Relaxed crystal structures

Rb2ZrBr6 (I4/m), relaxed in r2SCAN+rVV10:
{"group": "I4/m", "cell": {"a": 7.46, "c": 10.712}, "sites": [["Rb", "4d", 0, 0.5, 0.25], ["Zr", "2a", 0, 0, 0], ["Br", "4e", 0, 0, 0.2456], ["Br", "8h", 0.2259, 0.2699, 0]]}

RbSrBr3 (Pm-3m), relaxed in r2SCAN+rVV10:
{"group": "Pm-3m", "cell": {"a": 5.898}, "sites": [["Rb", "1a", 0, 0, 0], ["Sr", "1b", 0.5, 0.5, 0.5], ["Br", "3c", 0, 0.5, 0.5]]}

CsRbBr2 (Fm-3m), relaxed in r2SCAN+rVV10:
{"group": "Fm-3m", "cell": {"a": 8.357}, "sites": [["Cs", "4a", 0, 0, 0], ["Rb", "4b", 0.5, 0.5, 0.5], ["Br", "8c", 0.25, 0.25, 0.25]]}

Cs2RbBr3 (P4/mmm), relaxed in r2SCAN+rVV10:
{"group": "P4/mmm", "cell": {"a": 4.196, "c": 12.634}, "sites": [["Rb", "1a", 0, 0, 0], ["Cs", "2g", 0, 0, 0.3296], ["Br", "2h", 0.5, 0.5, 0.1578], ["Br", "1d", 0.5, 0.5, 0.5]]}
